Relaxed structures: Fm-3m LaN(100) on I-4 Cu2ZnSnS4(001)

4 cells of LaN(100) on 2 of Cu2ZnSnS4(001), with [01-1] along [110]; the film is strained by +2.0% and +2.0% in the plane and −0.9% along its normal. The learned potential PET-MAD placed the film on the substrate, for up to three pairs of terminations. DFT then relaxed up to 6 Å on each side of the interface, with the rest of the substrate held and the rest of the film rigid, and the same atoms of each slab alone.

The interface (20 Cu, 36 La, 36 N, 40 S, 10 Sn and 10 Zn atoms), relaxed in r2SCAN+rVV10:
152
Lattice="5.3958 5.3958 0 -5.3958 5.3958 0 0 0 64" pbc="T T F"
Sn -2.011 4.812 7.57
Cu -0.123 2.827 8.489
S 1.45 4.235 8.688
S 3.944 6.588 8.689
S -4.053 4.078 8.79
S -1.204 6.821 8.771
Zn 2.673 2.724 9.86
Zn 2.616 7.963 9.945
Cu 0.039 0.102 9.96
Cu -0.026 5.345 10.022
S 4.023 4.155 11.305
S -1.45 4.073 11.375
S 1.371 6.588 11.395
S -3.949 6.685 11.36
Sn 0.007 2.693 12.702
Cu -2.689 5.389 12.744
Cu 2.738 5.356 12.738
Sn -0.009 8.102 12.685
S -3.968 4.091 14.136
S 1.427 4.091 14.136
S -1.427 6.701 14.136
S 3.968 6.701 14.136
Zn 0 0 15.436
Cu -2.698 2.698 15.436
Cu 2.698 2.698 15.436
Zn 0 5.396 15.436
S 1.305 1.427 16.736
S -1.305 3.968 16.736
S 1.305 6.823 16.736
S -1.305 9.364 16.736
Cu 0 2.698 18.128
Sn -2.698 5.396 18.128
Sn 2.698 5.396 18.128
Cu 0 8.094 18.128
S -1.27 1.393 19.52
S 1.27 4.003 19.52
S -1.27 6.789 19.52
S 1.27 9.399 19.52
Cu 0 0 20.82
Zn -2.698 2.698 20.82
Zn 2.698 2.698 20.82
Cu 0 5.396 20.82
S -1.393 4.125 22.12
S 4.003 4.125 22.12
S -4.003 6.666 22.12
S 1.393 6.666 22.12
Sn 0 2.698 23.512
Cu -2.698 5.396 23.512
Cu 2.698 5.396 23.512
Sn 0 8.094 23.512
S -3.968 4.091 24.905
S 1.427 4.091 24.905
S -1.427 6.701 24.905
S 3.968 6.701 24.905
Zn 0 0 26.205
Cu -2.698 2.698 26.205
Cu 2.698 2.698 26.205
Zn 0 5.396 26.205
S 1.305 1.427 27.505
S -1.305 3.968 27.505
S 1.305 6.823 27.505
S -1.305 9.364 27.505
Cu -0.05 2.653 28.866
Sn -2.761 5.329 28.911
Sn 2.727 5.432 28.902
Cu 0.082 8.181 28.895
S -1.141 6.678 30.132
S 1.34 3.897 30.174
S -1.308 1.459 30.337
S 1.2 9.445 30.436
Zn -2.458 7.989 31.397
Cu 0.101 5.282 31.495
Cu 5.294 5.491 31.773
Zn 2.63 8.032 31.757
S 1.429 1.491 32.871
S 3.782 4.11 32.894
S -1.419 4.227 32.928
S 1.124 6.748 32.951
Sn 1.199 4.026 33.545
Cu -1.977 6.251 34.029
N 1.101 3.96 35.634
La 0.829 0.951 35.794
La -1.859 3.666 35.815
La 0.946 6.563 35.834
La -1.611 9.107 35.806
N -1.615 6.588 35.914
N 3.834 6.667 36.072
N 0.998 9.259 36.094
N 1.015 1.183 38.372
La 0.94 3.727 38.371
N -1.647 3.84 38.382
N 3.662 3.795 38.355
La -1.771 6.43 38.371
La 3.64 6.43 38.425
N 0.997 6.51 38.364
La 0.94 9.131 38.469
La 0.963 1.07 41.016
La -1.735 3.768 41.016
N 0.963 3.768 41.016
La 3.661 3.768 41.016
N -1.735 6.466 41.016
La 0.963 6.466 41.016
N 3.661 6.466 41.016
N 0.963 9.164 41.016
N 0.963 1.07 43.636
N -1.735 3.768 43.636
La 0.963 3.768 43.636
N 3.661 3.768 43.636
La -1.735 6.466 43.636
N 0.963 6.466 43.636
La 3.661 6.466 43.636
La 0.963 9.164 43.636
La 0.963 1.07 46.257
La -1.735 3.768 46.257
N 0.963 3.768 46.257
La 3.661 3.768 46.257
N -1.735 6.466 46.257
La 0.963 6.466 46.257
N 3.661 6.466 46.257
N 0.963 9.164 46.257
N 0.963 1.07 48.877
N -1.735 3.768 48.877
La 0.963 3.768 48.877
N 3.661 3.768 48.877
La -1.735 6.466 48.877
N 0.963 6.466 48.877
La 3.661 6.466 48.877
La 0.963 9.164 48.877
La 0.963 1.07 51.497
La -1.735 3.768 51.497
N 0.963 3.768 51.497
La 3.661 3.768 51.497
N -1.735 6.466 51.497
La 0.963 6.466 51.497
N 3.661 6.466 51.497
N 0.963 9.164 51.497
N 0.959 1.073 54.145
N -1.739 3.771 54.145
La 0.966 3.767 54.064
N 3.657 3.771 54.145
La -1.731 6.465 54.064
N 0.959 6.469 54.145
La 3.664 6.465 54.064
La 0.966 9.163 54.064
N 0.966 3.757 56.468
N -1.732 6.455 56.468
N 3.664 6.455 56.468
N 0.966 9.153 56.468
La 0.964 1.069 56.55
La -1.734 3.767 56.55
La 3.662 3.767 56.55
La 0.964 6.465 56.55

The strained slab of Fm-3m LaN(100) alone (36 La and 36 N atoms), relaxed in r2SCAN+rVV10:
72
Lattice="5.3958 5.3958 0 -5.3958 5.3958 0 0 0 33.6" pbc="T T F"
La 0.909 1.129 6.411
La -1.791 3.825 6.411
La 3.607 3.826 6.411
La 0.908 6.523 6.411
N 1.153 3.58 6.55
N -1.546 6.278 6.55
N 3.851 6.279 6.55
N 1.152 8.975 6.55
N 0.964 1.077 8.86
N -1.735 3.775 8.86
La 0.946 3.784 8.932
N 3.661 3.776 8.86
La -1.752 6.482 8.932
N 0.963 6.473 8.86
La 3.644 6.482 8.932
La 0.946 9.18 8.932
La 0.971 1.064 11.561
La -1.727 3.762 11.561
N 0.971 3.762 11.561
La 3.669 3.762 11.561
N -1.727 6.46 11.561
La 0.971 6.46 11.561
N 3.669 6.46 11.561
N 0.971 9.157 11.561
N 0.971 1.064 14.181
N -1.727 3.762 14.181
La 0.971 3.762 14.181
N 3.669 3.762 14.181
La -1.727 6.46 14.181
N 0.971 6.46 14.181
La 3.669 6.46 14.181
La 0.971 9.157 14.181
La 0.971 1.064 16.801
La -1.727 3.762 16.801
N 0.971 3.762 16.801
La 3.669 3.762 16.801
N -1.727 6.46 16.801
La 0.971 6.46 16.801
N 3.669 6.46 16.801
N 0.971 9.157 16.801
N 0.971 1.064 19.421
N -1.727 3.762 19.421
La 0.971 3.762 19.421
N 3.669 3.762 19.421
La -1.727 6.46 19.421
N 0.971 6.46 19.421
La 3.669 6.46 19.421
La 0.971 9.157 19.421
La 0.971 1.064 22.041
La -1.727 3.762 22.041
N 0.971 3.762 22.041
La 3.669 3.762 22.041
N -1.727 6.46 22.041
La 0.971 6.46 22.041
N 3.669 6.46 22.041
N 0.971 9.157 22.041
La 0.974 3.761 24.609
La -1.724 6.459 24.609
La 3.672 6.459 24.609
La 0.974 9.157 24.609
N 0.966 1.067 24.69
N -1.731 3.765 24.69
N 3.664 3.765 24.69
N 0.967 6.463 24.69
N 0.974 3.751 27.012
N -1.724 6.449 27.012
N 3.672 6.449 27.012
N 0.974 9.147 27.012
La 0.972 1.063 27.095
La -1.726 3.761 27.095
La 3.67 3.761 27.095
La 0.972 6.459 27.095

The interface (20 Cu, 36 La, 36 N, 40 S, 10 Sn and 10 Zn atoms), relaxed in r2SCAN+rVV10:
152
Lattice="5.3958 5.3958 0 -5.3958 5.3958 0 0 0 64" pbc="T T F"
Cu 2.668 2.717 7.75
Zn 0.033 10.752 7.923
S -1.291 3.991 8.31
S 1.276 6.786 8.306
S 1.306 1.464 8.706
S -1.312 9.31 8.702
Cu -0.228 2.874 9.923
Sn -2.445 5.202 9.898
Sn 2.458 5.595 9.888
Cu 0.237 7.917 9.92
S -1.304 1.371 11.294
S 1.247 4.002 11.292
S -1.238 6.794 11.298
S 1.303 9.428 11.29
Zn -2.701 2.701 12.6
Zn 2.698 2.699 12.572
Cu 0.001 5.392 12.615
Cu 5.391 5.397 12.583
S -1.393 4.125 13.891
S 4.003 4.125 13.891
S -4.003 6.666 13.891
S 1.393 6.666 13.891
Sn 0 2.698 15.283
Cu -2.698 5.396 15.283
Cu 2.698 5.396 15.283
Sn 0 8.094 15.283
S -3.968 4.091 16.675
S 1.427 4.091 16.675
S -1.427 6.701 16.675
S 3.968 6.701 16.675
Zn 0 0 17.975
Cu -2.698 2.698 17.975
Cu 2.698 2.698 17.975
Zn 0 5.396 17.975
S 1.305 1.427 19.275
S -1.305 3.968 19.275
S 1.305 6.823 19.275
S -1.305 9.364 19.275
Cu 0 2.698 20.668
Sn -2.698 5.396 20.668
Sn 2.698 5.396 20.668
Cu 0 8.094 20.668
S -1.27 1.393 22.06
S 1.27 4.003 22.06
S -1.27 6.789 22.06
S 1.27 9.399 22.06
Cu 0 0 23.36
Zn -2.698 2.698 23.36
Zn 2.698 2.698 23.36
Cu 0 5.396 23.36
S -1.393 4.125 24.66
S 4.003 4.125 24.66
S -4.003 6.666 24.66
S 1.393 6.666 24.66
Sn 0 2.698 26.052
Cu -2.698 5.396 26.052
Cu 2.698 5.396 26.052
Sn 0 8.094 26.052
S -3.968 4.091 27.444
S 1.427 4.091 27.444
S -1.427 6.701 27.444
S 3.968 6.701 27.444
Cu -2.686 2.709 28.738
Cu 2.703 2.705 28.745
Zn 0.008 5.398 28.742
Zn 0 10.788 28.751
S 1.267 1.477 30.034
S -1.299 3.971 30.037
S 1.309 6.844 30.032
S -1.274 9.331 30.053
Sn 2.686 5.375 31.391
Sn -2.647 5.495 31.376
Cu -0.029 2.74 31.509
Cu 0.027 8.055 31.502
S -1.197 1.256 32.821
S 1.319 4.026 32.833
S -4.049 4.058 32.772
S -1.356 6.869 32.881
Zn -2.323 2.989 33.806
Cu 0.325 5.77 33.901
La 0.476 2.963 35.65
La 3.1 5.643 35.64
La -2.402 5.815 35.638
La 0.264 8.501 35.643
N -2.065 3.26 35.675
N 0.641 6.042 35.768
N -4.771 5.992 35.906
N -2.118 8.646 35.926
N 0.432 3.146 38.146
La -2.287 3.073 38.172
La -5.026 5.74 38.247
N -2.219 5.799 38.16
La 0.41 5.784 38.181
N 3.142 5.857 38.166
N 0.472 8.517 38.155
La -2.322 8.431 38.269
N -2.267 3.1 40.832
La 0.431 3.1 40.832
N -4.965 5.798 40.832
La -2.267 5.798 40.832
N 0.431 5.798 40.832
La 3.129 5.798 40.832
N -2.267 8.496 40.832
La 0.431 8.496 40.832
La -2.267 3.1 43.452
N 0.431 3.1 43.452
La -4.965 5.798 43.452
N -2.267 5.798 43.452
La 0.431 5.798 43.452
N 3.129 5.798 43.452
La -2.267 8.496 43.452
N 0.431 8.496 43.452
N -2.267 3.1 46.072
La 0.431 3.1 46.072
N -4.965 5.798 46.072
La -2.267 5.798 46.072
N 0.431 5.798 46.072
La 3.129 5.798 46.072
N -2.267 8.496 46.072
La 0.431 8.496 46.072
La -2.267 3.1 48.693
N 0.431 3.1 48.693
La -4.965 5.798 48.693
N -2.267 5.798 48.693
La 0.431 5.798 48.693
N 3.129 5.798 48.693
La -2.267 8.496 48.693
N 0.431 8.496 48.693
N -2.267 3.1 51.313
La 0.431 3.1 51.313
N -4.965 5.798 51.313
La -2.267 5.798 51.313
N 0.431 5.798 51.313
La 3.129 5.798 51.313
N -2.267 8.496 51.313
La 0.431 8.496 51.313
La -2.264 3.1 53.88
La -4.962 5.798 53.88
La 0.434 5.798 53.88
La -2.264 8.495 53.88
N 0.426 3.103 53.961
N -2.271 5.801 53.961
N 3.124 5.801 53.961
N 0.426 8.499 53.961
N -2.264 3.09 56.283
N -4.962 5.788 56.283
N 0.434 5.787 56.283
N -2.264 8.485 56.283
La 0.432 3.1 56.366
La -2.266 5.797 56.366
La 3.13 5.797 56.366
La 0.432 8.495 56.366
